Relaxed structures: GaN/Al0.5625Ga0.4375N on Al0.5625Ga0.4375N(0001)

Each layer is strained to the substrate's lattice, and an alloy is one quasirandom cell.

A superlattice of the two layers (Al14Ga34N48), relaxed in r2SCAN:
96
Lattice="6.274 0 0 -3.137 5.4334 0 0 0 30.8643" pbc="T T T"
N 1.568 0.908 0.618
N -0.001 3.616 0.621
N 3.138 3.617 0.622
N 4.705 0.908 0.674
Ga 0.007 1.813 1.308
Ga 3.13 1.813 1.308
Ga -1.568 4.527 1.289
Ga 1.568 4.519 1.297
N -1.569 4.528 3.246
N 0.002 1.812 3.257
N 3.134 1.812 3.257
N 1.568 4.525 3.251
Ga 1.568 0.903 3.914
Ga 4.705 0.904 3.908
Ga -0.001 3.624 3.911
Ga 3.138 3.624 3.911
N 1.568 0.905 5.866
N 4.705 0.906 5.863
N -0.001 3.623 5.864
N 3.138 3.623 5.864
Ga -0.001 1.812 6.522
Ga 3.137 1.812 6.522
Ga -1.569 4.528 6.525
Ga 1.568 4.528 6.523
N 0 1.812 8.475
N 3.137 1.812 8.475
N -1.569 4.528 8.477
N 1.568 4.528 8.475
Ga 1.568 0.907 9.131
Ga 4.705 0.906 9.131
Ga 0 3.623 9.134
Ga 3.137 3.623 9.134
N 1.568 0.907 11.083
N 4.705 0.907 11.083
N 0 3.624 11.088
N 3.137 3.624 11.088
Ga 0 1.811 11.741
Ga 3.137 1.811 11.741
Ga -1.568 4.531 11.744
Ga 1.568 4.531 11.745
N -0.001 1.81 13.693
N 3.138 1.81 13.693
N -1.568 4.532 13.698
N 1.568 4.533 13.702
Ga 3.138 3.621 14.348
Ga 1.568 0.91 14.36
Ga 4.706 0.911 14.364
Ga -0.001 3.621 14.351
N 1.568 0.944 16.322
N 4.706 0.946 16.332
N -0.002 3.582 16.301
N 3.139 3.583 16.296
Al 0.003 1.811 16.93
Al 3.134 1.812 16.925
Ga -1.57 4.527 16.938
Ga 1.57 4.524 16.932
N 0.035 1.833 18.825
N 3.102 1.836 18.816
N -1.57 4.526 18.895
N 1.571 4.486 18.879
Al 1.572 0.91 19.444
Ga 4.703 0.913 19.455
Al -0.002 3.619 19.462
Al 3.139 3.615 19.469
N 1.605 0.889 21.33
N -0.001 3.658 21.349
N 4.671 0.891 21.397
N 3.139 3.618 21.367
Ga 0.01 1.81 21.978
Al 3.128 1.812 21.971
Al -1.568 4.533 21.956
Al 1.569 4.522 21.959
N 1.568 4.529 23.843
N 0.036 1.789 23.918
N 3.099 1.789 23.859
N -1.569 4.573 23.853
Al 1.575 0.903 24.518
Ga 4.698 0.905 24.525
Ga -0.004 3.628 24.512
Ga 3.14 3.621 24.501
N 1.572 0.94 26.419
N 3.14 3.582 26.447
N 4.703 0.943 26.484
N -0.003 3.585 26.455
Al 0.01 1.806 27.061
Al 3.128 1.807 27.067
Ga -1.569 4.533 27.081
Ga 1.57 4.524 27.081
N 0.039 1.829 28.956
N 3.099 1.83 28.959
N -1.569 4.528 29.038
N 1.569 4.486 29.024
Al 1.568 0.91 29.593
Ga 4.706 0.912 29.596
Al -0.001 3.613 29.598
Al 3.138 3.613 29.601

A superlattice of the two layers (Al15Ga33N48), relaxed in r2SCAN:
96
Lattice="6.274 0 0 -3.137 5.4334 0 0 0 30.8643" pbc="T T T"
N 3.134 1.811 0.612
N -1.569 4.528 0.602
N 1.568 4.524 0.607
N 0.002 1.811 0.672
Ga 1.575 0.899 1.296
Ga 4.697 0.9 1.289
Ga -0.001 3.631 1.293
Ga 3.138 3.623 1.283
N 1.571 0.903 3.248
N 4.702 0.903 3.244
N -0.001 3.625 3.247
N 3.137 3.622 3.24
Ga -0.001 1.811 3.899
Ga 3.137 1.812 3.905
Ga -1.57 4.527 3.907
Ga 1.569 4.527 3.905
N 0 1.811 5.856
N 3.137 1.812 5.859
N -1.569 4.527 5.861
N 1.569 4.527 5.86
Ga 1.568 0.906 6.517
Ga 4.706 0.906 6.517
Ga 0 3.621 6.517
Ga 3.137 3.622 6.52
N 1.568 0.906 8.472
N 4.706 0.906 8.472
N 0.001 3.622 8.472
N 3.137 3.622 8.474
Ga 0 1.811 9.13
Ga 3.137 1.811 9.13
Ga -1.568 4.528 9.128
Ga 1.568 4.528 9.13
N 0 1.811 11.086
N 3.138 1.811 11.086
N -1.568 4.528 11.081
N 1.568 4.529 11.085
Ga 1.568 0.905 11.742
Ga 4.706 0.906 11.747
Ga -0.001 3.623 11.742
Ga 3.138 3.623 11.74
N 1.568 0.904 13.696
N 4.706 0.906 13.706
N -0.002 3.624 13.696
N 3.139 3.625 13.692
Ga 0.003 1.814 14.36
Ga 3.134 1.815 14.356
Ga -1.569 4.527 14.362
Ga 1.57 4.524 14.357
N 0.035 1.833 16.318
N 3.102 1.835 16.31
N -1.57 4.527 16.331
N 1.571 4.487 16.315
Al 1.572 0.903 16.91
Ga 4.703 0.906 16.921
Al -0.002 3.627 16.916
Al 3.139 3.624 16.924
N 1.604 0.887 18.796
N 3.139 3.622 18.827
N -0.001 3.663 18.808
N 4.672 0.889 18.864
Ga 0.01 1.813 19.442
Al 3.128 1.813 19.431
Al -1.569 4.534 19.422
Al 1.569 4.523 19.426
N 3.099 1.79 21.322
N 1.568 4.529 21.311
N -1.569 4.573 21.32
N 0.036 1.791 21.383
Al 1.575 0.904 21.985
Ga 4.698 0.907 21.989
Ga -0.004 3.629 21.981
Ga 3.14 3.621 21.969
N 1.572 0.942 23.888
N -0.003 3.586 23.925
N 3.141 3.583 23.915
N 4.704 0.944 23.953
Al 0.01 1.807 24.534
Al 3.129 1.809 24.536
Ga 1.571 4.524 24.549
Ga -1.57 4.534 24.551
N 0.039 1.829 26.435
N 3.098 1.833 26.43
N -1.571 4.528 26.509
N 1.571 4.485 26.494
Al 1.571 0.909 27.068
Ga 4.703 0.911 27.067
Al -0.001 3.617 27.073
Al 3.138 3.614 27.081
N 1.604 0.888 28.958
N 4.671 0.888 29.012
N 3.137 3.617 28.98
N 0 3.657 28.961
Ga 0.006 1.812 29.598
Al 3.131 1.814 29.588
Al -1.569 4.527 29.572
Al 1.569 4.519 29.581
